Relaxed structures: P63/mmc Re(0001) on Fm-3m Au(111)

13 cells of Re(0001) on 12 of Au(111), with [7-5-20] along [1-21]; the film is strained by +1.5% and +1.5% in the plane and −0.9% along its normal. The learned potential PET-MAD placed the film on the substrate, for up to three pairs of terminations. DFT then relaxed up to 6 Å on each side of the interface, with the rest of the substrate held and the rest of the film rigid, and the same atoms of each slab alone.

The interface (Au60Re78), relaxed in r2SCAN+rVV10:
138
Lattice="0 10.0714 0 -8.722 -5.0357 0 0 0 36" pbc="T T F"
Au -8.721 -3.36 6.557
Au -7.267 -0.842 6.557
Au -4.359 -0.842 6.557
Au -8.721 1.676 6.557
Au -5.813 1.676 6.557
Au -2.906 1.676 6.557
Au -7.267 4.194 6.557
Au -4.359 4.194 6.557
Au -1.452 4.194 6.557
Au -5.813 6.712 6.557
Au -2.906 6.712 6.557
Au -1.452 9.229 6.557
Au -7.268 -2.522 8.985
Au -5.814 -0.004 8.985
Au -2.907 -0.004 8.985
Au -7.268 2.514 8.985
Au -4.361 2.514 8.985
Au -1.453 2.514 8.985
Au -5.814 5.032 8.985
Au -2.907 5.032 8.985
Au 0 5.032 8.985
Au -4.361 7.549 8.985
Au -1.453 7.55 8.985
Au 0 10.067 8.985
Au -7.268 -4.196 11.356
Au -5.815 -1.679 11.356
Au -2.907 -1.679 11.356
Au -7.268 0.839 11.356
Au -4.361 0.839 11.356
Au -1.454 0.839 11.356
Au -5.815 3.357 11.356
Au -2.907 3.357 11.356
Au 0 3.357 11.356
Au -4.361 5.875 11.356
Au -1.454 5.875 11.356
Au 0 8.393 11.356
Au -4.353 -0.848 13.633
Au -5.865 -3.369 13.67
Au -7.303 -0.789 13.697
Au -5.779 1.722 13.671
Au -2.843 1.685 13.705
Au -7.266 4.188 13.73
Au -2.924 6.645 13.701
Au -1.422 9.18 13.676
Au -8.708 -3.366 13.788
Au -8.72 1.691 13.79
Au -4.367 4.176 13.79
Au -1.448 4.193 13.825
Au -4.509 -2.508 15.975
Au -2.843 -0.154 15.98
Au -5.697 0.133 15.972
Au -7.251 -2.198 16.12
Au -7.008 2.588 16.134
Au -5.976 5.209 16.132
Au -1.711 7.4 16.141
Au -0.063 9.852 16.129
Au -4.051 2.367 16.154
Au -1.236 2.494 16.202
Au -3.039 4.911 16.204
Au -0.011 5.252 16.204
Re -7.261 4.228 18.492
Re -6.547 -3.202 18.552
Re -8.599 -1.263 18.551
Re -5.921 -0.476 18.599
Re -3.291 0.381 18.597
Re -0.572 1.099 18.553
Re -7.907 1.518 18.566
Re -5.336 2.296 18.566
Re -2.626 3.094 18.553
Re -4.595 5.041 18.559
Re -1.852 5.817 18.551
Re -3.861 7.759 18.593
Re -1.182 8.566 18.56
Re -7.714 -4.285 20.634
Re -1.013 2.692 20.638
Re -8.377 3.074 20.639
Re -5.693 3.858 20.639
Re -3.004 4.637 20.638
Re -0.326 5.386 20.637
Re -2.329 7.333 20.647
Re -7.049 -1.583 20.651
Re -4.356 -0.794 20.67
Re -1.681 -0.014 20.656
Re -6.368 1.127 20.658
Re -3.685 1.933 20.652
Re -5.013 6.573 20.655
Re -8.597 -1.193 22.95
Re -0.547 1.134 22.948
Re -7.932 1.523 22.948
Re -2.556 3.069 22.948
Re -6.585 -3.136 22.955
Re -5.92 -0.42 22.953
Re -3.235 0.36 22.953
Re -5.247 2.295 22.951
Re -7.257 4.231 22.961
Re -4.569 4.998 22.951
Re -1.885 5.779 22.95
Re -3.9 7.712 22.956
Re -1.22 8.495 22.956
Re -7.703 -4.279 25.077
Re -7.032 -1.568 25.077
Re -4.348 -0.793 25.077
Re -1.665 -0.018 25.077
Re -6.361 1.144 25.077
Re -3.678 1.919 25.077
Re -0.994 2.693 25.077
Re -8.374 3.08 25.077
Re -5.69 3.855 25.077
Re -3.007 4.63 25.077
Re -0.323 5.405 25.077
Re -5.019 6.567 25.077
Re -2.336 7.341 25.077
Re -6.585 -3.118 27.327
Re -8.598 -1.181 27.327
Re -5.914 -0.406 27.327
Re -3.231 0.369 27.327
Re -0.547 1.143 27.327
Re -7.927 1.531 27.327
Re -5.243 2.305 27.327
Re -2.56 3.08 27.327
Re -7.256 4.242 27.327
Re -4.572 5.017 27.327
Re -1.889 5.792 27.327
Re -3.901 7.728 27.327
Re -1.218 8.503 27.327
Re -7.705 -4.28 29.406
Re -7.034 -1.569 29.406
Re -4.35 -0.794 29.406
Re -1.666 -0.019 29.406
Re -6.363 1.143 29.406
Re -3.679 1.917 29.406
Re -0.996 2.692 29.406
Re -8.376 3.08 29.406
Re -5.692 3.854 29.406
Re -3.008 4.629 29.406
Re -0.325 5.404 29.406
Re -5.021 6.566 29.406
Re -2.337 7.341 29.406

The strained slab of P63/mmc Re(0001) alone (Re78), relaxed in r2SCAN+rVV10:
78
Lattice="0 10.0714 0 -8.722 -5.0357 0 0 0 24" pbc="T T F"
Re -6.571 -3.135 6.601
Re -8.583 -1.198 6.601
Re -5.9 -0.423 6.601
Re -3.216 0.351 6.601
Re -0.532 1.126 6.601
Re -7.912 1.513 6.601
Re -5.229 2.288 6.601
Re -2.545 3.063 6.601
Re -7.242 4.225 6.601
Re -4.558 5 6.601
Re -1.874 5.774 6.601
Re -3.887 7.711 6.601
Re -1.203 8.486 6.601
Re -7.682 -4.288 8.66
Re -7.011 -1.577 8.66
Re -4.327 -0.802 8.66
Re -1.643 -0.027 8.66
Re -6.34 1.135 8.66
Re -3.656 1.91 8.66
Re -0.972 2.684 8.66
Re -8.353 3.072 8.66
Re -5.669 3.846 8.66
Re -2.985 4.621 8.66
Re -0.301 5.396 8.66
Re -4.998 6.558 8.66
Re -2.314 7.333 8.66
Re -6.59 -3.141 10.961
Re -8.602 -1.204 10.961
Re -5.919 -0.429 10.961
Re -3.235 0.345 10.961
Re -0.551 1.12 10.961
Re -7.931 1.507 10.961
Re -5.248 2.282 10.961
Re -2.564 3.057 10.961
Re -7.261 4.219 10.961
Re -4.577 4.994 10.961
Re -1.893 5.769 10.961
Re -3.906 7.705 10.961
Re -1.222 8.48 10.961
Re -7.703 -4.287 13.088
Re -7.032 -1.575 13.088
Re -4.348 -0.8 13.088
Re -1.665 -0.026 13.088
Re -6.361 1.136 13.088
Re -3.677 1.911 13.088
Re -0.994 2.686 13.088
Re -8.374 3.073 13.088
Re -5.69 3.848 13.088
Re -3.006 4.623 13.088
Re -0.323 5.397 13.088
Re -5.019 6.56 13.088
Re -2.335 7.334 13.088
Re -6.585 -3.125 15.338
Re -8.598 -1.188 15.338
Re -5.914 -0.413 15.338
Re -3.23 0.361 15.338
Re -0.547 1.136 15.338
Re -7.927 1.523 15.338
Re -5.243 2.298 15.338
Re -2.559 3.073 15.338
Re -7.256 4.235 15.338
Re -4.572 5.01 15.338
Re -1.889 5.784 15.338
Re -3.901 7.721 15.338
Re -1.218 8.496 15.338
Re -7.705 -4.287 17.417
Re -7.034 -1.576 17.417
Re -4.35 -0.801 17.417
Re -1.666 -0.027 17.417
Re -6.363 1.136 17.417
Re -3.679 1.91 17.417
Re -0.995 2.685 17.417
Re -8.376 3.072 17.417
Re -5.692 3.847 17.417
Re -3.008 4.622 17.417
Re -0.324 5.397 17.417
Re -5.021 6.559 17.417
Re -2.337 7.333 17.417
